Relaxed structures: P-1 HfZrO4(110) [baddeleyite (110)] on P-1 CaGe2O5(10-1)

2 cells of HfZrO4(110) on 2 of CaGe2O5(10-1), with [001] along [010]; the film is strained by +4.9% and −2.8% in the plane and −0.4% along its normal. The learned potential PET-MAD placed the film on the substrate, for up to three pairs of terminations. DFT then relaxed up to 6 Å on each side of the interface, with the rest of the substrate held and the rest of the film rigid, and the same atoms of each slab alone.

The interface (16 Ca, 32 Ge, 20 Hf, 160 O and 20 Zr atoms), relaxed in r2SCAN+rVV10:
248
Lattice="5.5257 0 0 -1.1746 14.1361 0 0 0 50.4" pbc="T T F"
O 0.77 5.581 7.086
O 2.945 12.649 7.086
O 2.91 1.127 7.249
O 3.408 5.849 7.204
O -0.44 8.195 7.249
O 0.057 12.918 7.204
Ge 4.946 6.488 7.729
Ge 1.595 13.556 7.729
O 0.04 3.049 7.936
O 2.216 10.117 7.936
Ge 4.091 2.234 8.057
Ge 2.106 5.036 8.083
Ge 0.741 9.302 8.057
Ge 4.282 12.104 8.083
O 2.804 3.445 8.614
O -0.547 10.513 8.614
O 4.721 1.014 9.211
O 1.371 8.082 9.211
O 4.726 6.501 9.498
O 1.376 13.569 9.498
Ca 1.254 1.926 9.749
O 1.682 5.49 9.732
Ca 3.43 8.994 9.749
O 3.857 12.558 9.732
Ge 0.738 6.972 10.505
Ge 2.914 14.04 10.505
Ca 3.514 5.141 11.025
Ca 0.164 12.209 11.025
O 0.258 0.244 11.345
O 3.091 1.228 11.275
O 2.434 7.312 11.345
O -0.259 8.296 11.275
O 1.998 3.438 11.747
O 4.173 10.506 11.747
O 4.681 3.247 11.88
O 0.165 5.8 11.947
O 1.331 10.315 11.88
O 2.341 12.868 11.947
Ge 0.555 4.145 12.429
Ge 2.73 11.213 12.429
Ge 3.237 2.271 12.75
Ge -0.113 9.339 12.75
Ge 0.393 0.397 13.07
Ge 2.569 7.465 13.07
O 1.8 1.302 13.588
O 2.943 5.821 13.602
O 3.975 8.37 13.588
O -0.407 12.889 13.602
O 4.482 1.145 13.729
O 1.131 8.213 13.729
O 3.288 3.316 14.243
O 0.691 4.282 14.174
O -0.062 10.384 14.243
O 2.867 11.35 14.174
Ca -0.365 6.531 14.559
Ca 1.81 13.599 14.559
Ge 2.354 4.644 15.062
Ge 4.53 11.712 15.062
Ca 5.074 2.757 15.565
Ca 1.724 9.825 15.565
O 1.421 5.973 15.881
O 3.597 13.041 15.881
O 4.018 5.007 15.951
O 0.668 12.075 15.951
O 3.578 1.075 16.395
O 0.227 8.143 16.395
O 0.733 0.918 16.536
O 1.766 3.467 16.522
O 2.909 7.986 16.536
O 3.941 10.535 16.522
Ge 2.14 1.823 17.054
Ge 4.316 8.891 17.054
Ge 1.472 7.017 17.375
Ge 3.648 14.085 17.375
Ge 4.154 5.143 17.695
Ge 0.804 12.211 17.695
O 4.529 3.499 18.227
O 0.035 6.048 18.213
O 1.179 10.567 18.227
O 2.211 13.116 18.213
O 2.717 5.891 18.354
O -0.633 12.959 18.354
O 2.277 1.96 18.799
O 4.452 9.028 18.799
O 4.873 0.993 18.868
O 1.523 8.062 18.868
Ca 1.221 4.209 19.184
Ca 3.396 11.277 19.184
Ge 3.909 2.297 19.704
Ge 0.583 9.378 19.682
Ca 1.116 0.428 20.205
Ca 3.276 7.481 20.191
O -0.335 10.676 20.533
O 0.002 2.807 20.577
O 2.916 3.564 20.614
O 2.264 9.749 20.595
O 3.345 1.062 21.036
O 1.761 5.744 21.021
O 3.976 12.809 21.015
O -0.035 8.157 21.062
O 4.378 5.62 21.248
O 1.118 12.706 21.159
Ge 0.313 6.523 21.616
Ge 2.541 13.607 21.648
Ge -0.261 11.73 22.017
Ge 2.937 4.624 22.091
Ge 0.124 2.852 22.313
Ge 2.469 9.933 22.323
O 0.476 1.153 22.561
O 2.793 8.259 22.827
O 3.925 10.686 22.889
O 1.468 3.74 23.008
O 4.217 3.491 23.142
O 1.048 10.63 23.06
O 0.517 6.735 23.302
O 2.777 13.652 23.361
O -0.227 12.747 23.525
O 2.998 5.667 23.65
Ca -0.317 8.847 23.77
Ge 0.122 0.132 23.991
Ge 2.447 7.243 24.322
Ca 5.029 5.302 24.572
Ca 2.844 2.221 24.901
Ca 1.585 12.611 24.997
O 1.54 0.47 25.107
O 4.011 7.57 25.167
O 4.641 0.888 25.275
O 1.219 7.924 25.329
O 0.762 5.486 26.627
O 3.77 5.528 26.773
O 0.224 12.599 26.843
O 3.118 12.724 26.764
Zr -0.309 7.355 26.927
Zr 0.263 0.302 26.966
O 3.477 2.795 26.994
O 2.755 9.986 26.996
O 0.679 2.388 27.145
O -0.086 9.417 27.19
Hf 4.392 11.133 27.435
Hf 5.081 4.045 27.496
O 2.007 0.512 28.226
O 1.38 7.522 28.221
Hf 2.472 5.865 28.399
Hf 1.827 12.922 28.469
Zr 2.313 2.488 28.621
Zr 1.673 9.539 28.562
O 4.731 0.139 28.73
O 4.144 7.179 28.689
O 1.112 4.251 28.932
O 0.487 11.272 28.957
O 3.848 4.232 29.098
O 3.263 11.358 29.093
O 2.885 9.135 30.332
O 0.731 1.996 30.355
O 3.483 2.061 30.363
O 0.122 9.042 30.377
O 2.532 6.226 30.489
O 1.931 13.315 30.508
Zr 5.118 3.745 30.708
Hf 4.29 7.474 30.748
Zr 4.531 10.8 30.68
Hf 4.896 0.404 30.761
O -0.228 5.756 31.013
O -0.815 12.824 31.02
O 1.358 3.973 31.871
O 0.77 11.041 31.871
Hf 2.303 2.222 32.121
Hf 1.715 9.29 32.121
Zr 1.54 5.962 32.283
Zr 0.953 13.03 32.283
O 4.094 3.464 32.385
O 3.506 10.532 32.385
O 0.934 0.637 32.526
O 0.347 7.705 32.526
O 3.706 0.566 32.553
O 3.119 7.634 32.553
O 0.027 5.443 33.993
O 2.783 5.516 33.964
O -0.56 12.511 33.993
O 2.195 12.584 33.964
O 2.395 2.616 34.133
O 1.807 9.684 34.133
Zr 4.95 0.121 34.235
Zr 4.363 7.189 34.235
Hf 4.186 3.859 34.398
Hf 3.599 10.927 34.398
O 5.131 2.109 34.649
O 4.544 9.177 34.649
O 1.206 0.339 35.479
O 0.618 7.407 35.479
Hf 1.563 5.657 35.729
Hf 0.976 12.725 35.729
Zr 1.388 2.329 35.891
Zr 0.801 9.397 35.891
O 3.354 6.898 35.993
O 2.767 13.966 35.993
O 0.195 4.071 36.134
O -0.392 11.139 36.134
O 2.967 4.001 36.16
O 2.379 11.069 36.16
O -0.125 1.81 37.601
O 2.631 1.883 37.571
O -0.712 8.878 37.601
O 2.043 8.951 37.571
O 1.655 6.051 37.741
O 1.068 13.119 37.741
Zr 4.211 3.556 37.843
Zr 3.624 10.624 37.843
Hf 4.034 0.225 38.006
Hf 3.447 7.293 38.006
O 4.392 5.543 38.257
O 3.804 12.611 38.257
O 0.401 3.753 39.155
O -0.186 10.821 39.155
Hf 1.435 2.038 39.303
Hf 0.848 9.106 39.303
Zr 0.624 5.787 39.449
Zr 0.037 12.855 39.449
O 3.158 3.346 39.603
O 2.57 10.414 39.603
O 0.104 0.454 39.709
O -0.483 7.522 39.709
O 2.848 0.359 39.766
O 2.26 7.428 39.766
O 1.783 5.269 41.143
O 1.195 12.337 41.143
O 1.639 2.246 41.35
O 4.562 5.379 41.281
O 1.051 9.314 41.35
O 3.975 12.447 41.281
Zr 3.322 7.061 41.602
Zr 2.735 14.13 41.602
O 4.363 1.992 41.706
Hf 3.252 3.703 41.719
O 3.775 9.06 41.706
Hf 2.664 10.77 41.719
Hf 0.6 5.491 42.804
Hf 0.013 12.559 42.804
Zr 0.479 2.214 42.924
Zr -0.108 9.282 42.924
O 0.069 0.183 43.102
O 2.116 6.846 43.126
O -0.519 7.251 43.102
O 1.529 13.914 43.126
O 1.874 3.81 43.313
O 4.833 3.866 43.28
O 1.287 10.878 43.313
O 4.245 10.934 43.28

The strained slab of P-1 HfZrO4(110) [baddeleyite (110)] alone (20 Hf, 80 O and 20 Zr atoms), relaxed in r2SCAN+rVV10:
120
Lattice="5.5257 0 0 -1.1746 14.1361 0 0 0 30.24" pbc="T T F"
O 0.924 5.636 6.909
O 3.877 5.694 6.877
O 0.337 12.704 6.909
O 3.289 12.762 6.877
O 0.752 2.266 7.095
O 3.641 2.649 7.078
O 0.165 9.334 7.095
O 3.053 9.717 7.078
Zr 0.332 0.232 7.257
Zr -0.255 7.3 7.257
Hf 5.146 4.018 7.388
Hf 4.559 11.086 7.388
O 1.97 0.447 8.48
Hf 2.493 5.805 8.465
O 1.383 7.515 8.48
Hf 1.905 12.873 8.465
Zr 2.422 2.447 8.589
Zr 1.834 9.515 8.589
O 4.701 0.19 8.835
O 4.113 7.258 8.835
O 1.174 4.134 8.915
O 0.587 11.202 8.915
O 3.957 4.237 9.043
O 3.369 11.305 9.043
O 3.493 2.078 10.416
O 2.905 9.146 10.416
O 0.712 1.983 10.471
O 0.124 9.051 10.471
O 2.587 6.159 10.579
O 2 13.227 10.579
Zr 5.128 3.723 10.734
Zr 4.541 10.791 10.734
Hf 4.905 0.4 10.878
Hf 4.317 7.468 10.878
O -0.18 5.754 11.028
O -0.767 12.822 11.028
O 1.36 3.965 11.928
O 0.773 11.033 11.928
Hf 2.305 2.215 12.178
Hf 1.717 9.283 12.178
Zr 1.542 5.955 12.34
Zr 0.955 13.023 12.34
O 4.096 3.456 12.442
O 3.509 10.524 12.442
O 0.937 0.629 12.583
O 3.708 0.559 12.61
O 3.121 7.627 12.61
O 0.349 7.697 12.583
O 2.785 5.509 14.021
O 2.198 12.577 14.021
O 0.029 5.436 14.05
O -0.558 12.504 14.05
O 2.397 2.609 14.19
O 1.809 9.677 14.19
Zr 4.952 0.114 14.293
Zr 4.365 7.182 14.293
Hf 4.188 3.851 14.455
Hf 3.601 10.919 14.455
O 5.133 2.101 14.706
O 4.546 9.169 14.706
O 1.208 0.332 15.536
O 0.621 7.4 15.536
Hf 1.565 5.649 15.786
Hf 0.978 12.717 15.786
Zr 1.39 2.322 15.948
Zr 0.803 9.39 15.948
O 3.357 6.891 16.05
O 2.769 13.959 16.05
O 2.969 3.994 16.217
O 0.197 4.064 16.191
O -0.39 11.132 16.191
O 2.381 11.062 16.217
O 2.633 1.875 17.628
O 2.046 8.943 17.628
O -0.123 1.802 17.658
O -0.71 8.87 17.658
O 1.657 6.044 17.798
O 1.07 13.112 17.798
Zr 4.213 3.548 17.9
Zr 3.626 10.616 17.9
Hf 4.036 0.218 18.063
Hf 3.449 7.286 18.063
O 4.394 5.536 18.314
O 3.807 12.604 18.314
O 0.403 3.746 19.212
O -0.184 10.814 19.212
Hf 1.438 2.03 19.36
Hf 0.85 9.099 19.36
Zr 0.626 5.779 19.506
Zr 0.039 12.847 19.506
O 3.16 3.339 19.66
O 2.572 10.407 19.66
O 0.106 0.447 19.765
O 2.85 0.352 19.823
O 2.263 7.42 19.823
O -0.481 7.515 19.765
O 1.785 5.261 21.2
O 1.198 12.329 21.2
O 4.565 5.372 21.338
O 3.977 12.44 21.338
O 1.641 2.239 21.407
O 1.053 9.307 21.407
Zr 3.324 7.054 21.659
Zr 2.737 14.122 21.659
O 4.365 1.984 21.763
Hf 3.254 3.695 21.776
O 3.777 9.052 21.763
Hf 2.667 10.763 21.776
Hf 0.602 5.484 22.861
Hf 0.015 12.552 22.861
Zr 0.482 2.206 22.981
Zr -0.106 9.274 22.981
O 0.071 0.176 23.159
O 2.118 6.838 23.183
O -0.516 7.244 23.159
O 1.531 13.906 23.183
O 4.835 3.859 23.337
O 4.247 10.927 23.337
O 1.876 3.802 23.37
O 1.289 10.87 23.37
